Relaxed surfaces of Si3Al4O12 (I-42d)

Miller indices refer to the conventional cell with roughly a = 6.3 Å, c = 17.7 Å. A slab's termination, or an adsorbate's site, needn't be the most stable one. Unless it was free, the lattice is the bulk crystal's, which may come from another functional.

A (103) slab (24 Al, 72 O and 18 Si atoms), relaxed in r2SCAN with the first 45 atoms held:
114
Lattice="6.4316 0 0 -3.2158 12.9143 0 0 0 27.6081" pbc="T T F"
Al 3.216 0.635 11.236
O 0.257 3.434 11.631
O -1.388 9.919 11.606
O 1.401 5.98 11.776
O 1.388 9.534 11.949
Al 4.824 3.51 12.09
O 3.097 11.709 12.097
O 4.485 1.645 12.192
O 2.958 3.957 12.218
O -0.418 7.696 12.226
O 0.418 11.971 12.191
O 1.947 1.468 12.35
O 5.03 5.356 12.331
Al 3.216 5.891 12.305
Si 1.608 3.071 12.48
O 3.334 7.76 12.496
Si 0 6.159 12.605
Al -1.636 8.787 13.14
Si 2.223 8.787 13.14
Si 0 11.415 13.674
Si 4.824 1.588 13.8
O 3.334 9.814 13.784
O 5.163 3.192 13.93
O -1.401 12.218 13.948
Al 3.216 11.683 13.975
O 6.174 0.703 14.062
O 1.269 3.015 14.088
O 0.418 5.603 14.089
O -0.418 9.877 14.054
Al 1.608 1.15 14.19
O 3.097 5.864 14.183
O 1.388 8.039 14.331
O 1.401 11.594 14.504
O 3.473 1.225 14.649
O -1.388 7.655 14.674
Al 0 4.024 15.044
Al 1.636 6.385 15.278
Si 4.209 6.385 15.278
Al 0 8.745 15.511
O 5.044 5.114 15.882
O 3.473 11.544 15.907
O 1.401 1.175 16.052
O 1.388 4.73 16.224
O 3.097 6.905 16.372
Al 1.608 11.619 16.366
O 0.096 8.273 7.33
O 1.43 10.744 7.501
O 3.461 3.641 7.628
O 2.957 8.729 7.746
O -1.494 10.204 7.828
O 4.703 1.533 7.944
O 1.721 6.369 7.902
Al -1.606 8.366 7.881
O 4.352 6.373 8.001
O -0.396 12.504 7.978
Al 2.908 5.156 8.139
Si 1.489 7.972 8.061
Al 3.096 10.633 8.114
Si 0 10.976 8.2
O -3.046 12.491 8.177
Si 3.87 2.635 8.799
Al 1.695 0.467 8.936
Si 5.579 0.61 8.902
O 0.361 1.704 9.319
O 1.679 4.359 9.353
Si 4.767 6.474 9.591
O 2.829 1.733 9.695
O 1.251 7.909 9.729
O -1.353 8.076 9.675
Al 0.208 3.498 9.823
O 0.33 10.437 9.769
O -0.353 5.613 9.89
O 3.099 10.618 9.932
O 4.822 3.344 9.952
Al 1.403 6.083 9.97
O 1.521 12.857 10.122
O 3.379 6.024 10.31
O -1.404 12.451 10.471
Al -0.006 8.888 10.773
Si -2.235 11.167 11.039
Al 1.611 11.181 11.011
O -0.426 2.908 16.495
O 0.348 7.192 16.479
O 1.301 9.717 16.456
O -0.256 12.043 16.453
O 5.094 0.535 16.625
Al 3.268 1.149 16.592
O -1.308 9.6 16.611
O 3.403 2.987 16.767
Si -1.612 11.208 16.786
Si 0.025 1.426 16.903
Si 2.282 4.026 17.399
Al 4.896 3.929 17.707
Si 0.014 6.589 18.041
O 3.348 5.043 18.132
Si 1.548 9.603 18.107
Al 3.123 6.879 18.191
O 1.858 11.243 18.181
O -0.396 5.098 18.3
O 0.521 0.815 18.375
O 3.166 0.885 18.38
O -1.467 7.393 18.433
Al -1.549 9.2 18.386
O -2.005 11.164 18.428
O 1.445 3.209 18.474
O 2.997 8.868 18.487
O 1.437 6.882 18.741
O 0.171 9.372 18.883
O 4.955 2.656 19.017
Al 2.991 12.245 19.024
Al 1.831 1.753 19.243
Si 4.205 1.39 19.656
O 5.207 0.199 20.149
O 2.904 1.694 20.616

A (116) slab (40 Al, 120 O and 30 Si atoms), relaxed in r2SCAN with the first 76 atoms held:
190
Lattice="9.0956 0 0 0 16.1199 0 0 0 27.4394" pbc="T T F"
Al 0.02 3.808 11.529
Al 2.254 11.868 11.529
Al 4.528 3.774 11.55
Al 6.842 11.834 11.55
O 6.023 2.597 11.827
O 0.813 5.505 11.836
Al 4.548 6.644 11.804
O 5.347 10.657 11.827
O 1.461 13.565 11.836
Al 6.822 14.704 11.804
O 0.695 0.028 12.244
O 1.578 8.088 12.244
O 5.536 5.129 12.361
O 5.834 13.189 12.361
O 5.841 0.011 12.544
Si 2.709 2.235 12.519
Al 0 7.073 12.486
O 5.529 8.071 12.544
Si 8.661 10.295 12.519
Al 2.274 15.133 12.486
O 1.163 2.752 12.658
O 1.111 10.812 12.658
O 3.073 0.717 13.01
Si 6.387 1.498 12.982
O 8.296 8.777 13.01
Si 4.983 9.558 12.982
O 8.108 3.952 13.102
O 3.262 12.012 13.102
O 3.734 3.316 13.213
O 7.635 11.376 13.213
O 7.517 6.416 13.296
O 3.852 14.476 13.296
Si 6.822 4.934 13.356
O 3.567 6.694 13.41
Si 4.548 12.994 13.356
O 7.803 14.754 13.41
O 7.932 1.399 13.509
O 3.437 9.459 13.509
Al 2.294 7.985 13.972
Al 6.802 8.019 13.951
Al 9.076 16.045 13.972
Al 4.568 16.079 13.951
Al 0 2.795 14.226
O 0.799 6.808 14.249
Al 2.274 10.855 14.226
O 1.475 14.868 14.249
O 5.361 1.656 14.258
O 6.008 9.716 14.258
O 6.126 4.239 14.666
O 5.243 12.299 14.666
O 0.988 1.28 14.783
O 1.286 9.34 14.783
Al 4.548 3.224 14.908
Si 4.113 6.445 14.941
Al 6.822 11.284 14.908
Si 7.257 14.505 14.941
O 0.981 4.221 14.966
O 1.293 12.281 14.966
O 5.658 6.963 15.08
O 5.711 15.023 15.08
O 3.749 4.928 15.432
Si 0.435 5.709 15.404
O 7.621 12.988 15.432
Si 1.839 13.769 15.404
O 3.56 0.103 15.524
O 7.81 8.163 15.524
O 3.087 7.527 15.635
O 8.282 15.587 15.635
O 2.969 2.567 15.718
O 8.4 10.627 15.718
Si 2.274 1.085 15.778
O 8.115 2.845 15.832
Si 0 9.145 15.778
O 3.255 10.904 15.832
O 7.985 5.61 15.931
O 3.385 13.67 15.931
O 6.541 8.049 6.783
O 4.828 16.109 6.783
O 4.953 2.566 7.184
O 6.416 10.626 7.184
O 5.718 4.844 7.267
O 5.652 12.904 7.267
Al 6.014 6.512 7.38
Al 5.355 14.572 7.38
Si 4.756 1.156 7.857
O 4.406 6.952 7.882
Si 6.614 9.216 7.857
O 6.963 15.012 7.882
Si 4.703 3.91 8.08
Si 6.667 11.97 8.08
O 3.121 3.857 8.391
O 8.249 11.917 8.391
O 3.27 1.073 8.619
O 7.575 6.468 8.569
O 8.1 9.133 8.619
O 3.794 14.528 8.569
O 6.004 1.243 9.11
O 5.366 9.303 9.11
Al 4.608 7.714 9.328
Al 9.053 7.653 9.272
Al 2.316 15.713 9.272
Al 6.762 15.774 9.328
Al 2.402 2.589 9.426
O 1.351 6.519 9.442
Al 8.968 10.649 9.426
O 0.923 14.579 9.442
O 5.307 3.734 9.665
O 6.062 11.794 9.665
O 1.233 1.027 9.831
O 1.041 9.087 9.831
O 1.245 3.858 10.108
Si 7.211 6.072 10.113
O 1.029 11.918 10.108
Si 4.159 14.132 10.113
Al 6.725 2.804 10.179
Al 4.644 10.864 10.179
O 5.681 6.621 10.312
O 5.688 14.681 10.312
O 7.607 4.53 10.49
Si 1.811 5.385 10.496
O 3.763 12.59 10.49
Si 0.463 13.445 10.496
O 3.521 7.866 10.675
O 7.848 15.926 10.675
O 8.356 2.225 10.802
O 8.22 7.17 10.823
O 3.013 10.285 10.802
O 3.149 15.23 10.823
Si 0.046 0.776 10.939
Si 2.228 8.836 10.939
O 3.29 2.477 10.994
O 3.384 5.279 11.016
O 8.079 10.537 10.994
O 7.985 13.339 11.016
Al 6.835 4.183 16.405
Al 4.534 12.243 16.405
Al 2.192 4.087 16.544
Al 0.082 12.147 16.544
O 5.426 2.974 16.639
O 5.943 11.034 16.639
O 1.421 5.926 16.705
Al 6.734 7.008 16.678
O 0.853 13.986 16.705
Al 4.635 15.068 16.678
O 1.582 0.357 17.148
O 0.692 8.416 17.148
O 5.726 5.544 17.234
O 5.643 13.604 17.234
O 5.652 0.421 17.346
Al 2.336 7.471 17.258
O 5.717 8.481 17.346
Al 9.033 15.531 17.258
Si 8.655 2.575 17.379
O 1.067 2.995 17.442
Si 2.714 10.634 17.379
O 1.207 11.055 17.442
Si 5.098 1.922 17.837
Si 6.272 9.982 17.837
O 3.229 4.387 17.865
O 8.14 12.447 17.865
O 8.327 1.06 17.991
O 7.657 3.723 18.031
O 3.042 9.12 17.991
O 3.712 11.783 18.031
O 7.722 6.982 18.169
O 3.647 15.042 18.169
O 3.588 1.767 18.255
Si 4.413 5.298 18.294
O 7.782 9.827 18.255
Si 6.956 13.358 18.294
O 3.677 6.829 18.379
O 7.693 14.889 18.379
Al 2.693 0.372 18.625
Al 8.677 8.432 18.625
Al 6.685 0.245 18.842
Al 4.684 8.305 18.842
O 6.126 2.083 19.164
O 5.243 10.143 19.164
Al 6.65 3.935 19.502
Al 4.719 11.995 19.502
O 5.071 4.591 19.555
O 6.299 12.651 19.555
Si 7.31 6.793 19.836
Si 4.059 14.853 19.836
O 5.817 7.448 19.911
O 5.552 15.508 19.911
O 8.545 7.81 20.249
O 2.824 15.87 20.249
O 7.487 5.256 20.291
O 3.883 13.316 20.291
